Relaxed surfaces of Sc2CSe (P63/mmc)

Miller indices refer to the conventional cell with roughly a = 3.5 Å, c = 12.3 Å. A slab's termination, or an adsorbate's site, needn't be the most stable one. Unless it was free, the lattice is the bulk crystal's, which may come from another functional.

A (10-10) slab (8 C, 16 Sc and 8 Se atoms), relaxed in r2SCAN:
32
Lattice="3.5085 0 0 0 12.2902 0 0 0 28.0668" pbc="T T F"
Se 1.754 3.073 7.369
Sc 0 1.354 8.638
Sc 0 4.791 8.638
C 1.754 0.213 9.651
C 1.754 5.932 9.651
Sc 0 7.193 10.495
Sc 0 11.242 10.495
Se 0 3.073 10.631
Se 1.754 9.218 11.099
Sc 1.754 1.258 11.595
Sc 1.754 4.887 11.595
C 0 0.013 12.56
C 0 6.132 12.56
Sc 1.754 7.333 13.485
Sc 1.754 11.102 13.485
Se 1.754 3.073 13.709
Se 0 9.218 14.358
Sc 0 1.188 14.582
Sc 0 4.957 14.582
C 1.754 6.158 15.507
C 1.754 12.277 15.507
Sc 0 7.403 16.472
Sc 0 11.032 16.472
Se 0 3.073 16.968
Se 1.754 9.218 17.435
Sc 1.754 1.048 17.572
Sc 1.754 5.097 17.572
C 0 6.358 18.415
C 0 12.077 18.415
Sc 1.754 7.499 19.429
Sc 1.754 10.936 19.429
Se 0 9.218 20.698

A (0001) slab (4 C, 8 Sc and 4 Se atoms), relaxed in r2SCAN:
16
Lattice="3.5085 0 0 0 6.077 0 0 0 27.1902" pbc="T T F"
Se 1.754 5.16 7.546
Sc 0 4.164 9.257
Sc 1.754 0.898 9.401
C 1.754 2.99 10.477
C 0 0.002 10.563
Sc 0 2.041 11.695
Sc 1.754 5.021 11.764
Se 1.754 0.993 13.593
Se 0 4.031 13.597
Sc 0 1.983 15.426
Sc 1.754 5.08 15.495
C 1.754 3.041 16.627
C 0 6.028 16.713
Sc 0 3.936 17.789
Sc 1.754 1.126 17.933
Se 0 2.122 19.644

A (10-11) slab (8 C, 16 Sc and 8 Se atoms), relaxed in r2SCAN with the first 13 atoms held:
32
Lattice="3.5085 0 0 1.7543 12.6602 0 0 0 27.7259" pbc="T T F"
C 3.509 4.507 11.673
Se 1.754 1.281 11.918
Sc 1.754 11.888 12.454
Sc 1.754 5.436 12.946
C 3.509 10.472 13.148
Sc 3.509 2.849 13.349
Sc 1.754 9.057 13.841
Se 3.509 7.004 14.377
C 1.754 3.778 14.622
Se 3.509 0.552 14.868
Sc 3.509 11.158 15.404
Sc 3.509 4.707 15.895
C 1.754 9.743 16.097
Sc 3.509 4.268 7.752
Se 3.509 1.867 8.654
C 1.754 5.011 8.786
Sc 3.509 12.588 9.656
Sc 3.509 6.036 10.095
C 1.754 11.304 10.322
Sc 1.754 3.467 10.435
Sc 3.509 9.874 10.96
Se 1.754 7.794 11.096
Sc 1.754 2.088 16.502
Sc 3.509 8.333 16.773
Se 1.754 6.29 17.258
C 3.509 3.241 17.514
Se 3.509 12.389 17.98
Sc 1.754 10.396 18.325
Sc 1.754 4.129 18.766
C 3.509 8.879 18.886
Sc 1.754 7.55 19.58
Se 3.509 5.532 20.405

A (10-12) slab (8 C, 16 Sc and 8 Se atoms), relaxed in r2SCAN:
32
Lattice="3.5085 0 0 0 13.7105 0 0 0 25.9573" pbc="T T F"
Sc 0 3.418 7.754
Se 0 0.881 8.115
Sc 1.754 12.442 8.716
C 1.754 3.931 8.899
C 0 11.088 9.114
Se 0 7.46 9.174
Sc 1.754 9.457 9.368
Sc 1.754 2.105 10.198
Sc 0 4.858 10.298
Se 1.754 13.338 11.196
Sc 0 11.19 11.32
C 0 2.794 11.6
C 1.754 9.67 11.677
Sc 0 8.156 11.947
Se 1.754 5.996 11.992
Sc 0 0.84 12.938
Sc 1.754 3.443 13.019
Sc 1.754 9.837 14.011
Se 0 11.998 13.965
C 0 8.324 14.281
C 1.754 1.49 14.357
Sc 1.754 6.804 14.637
Se 0 4.655 14.761
Sc 1.754 13.136 15.659
Sc 0 2.178 15.759
Sc 0 8.536 16.589
C 1.754 6.906 16.843
Se 1.754 10.534 16.783
C 0 0.352 17.058
Sc 0 5.552 17.241
Se 1.754 3.402 17.843
Sc 1.754 0.866 18.204
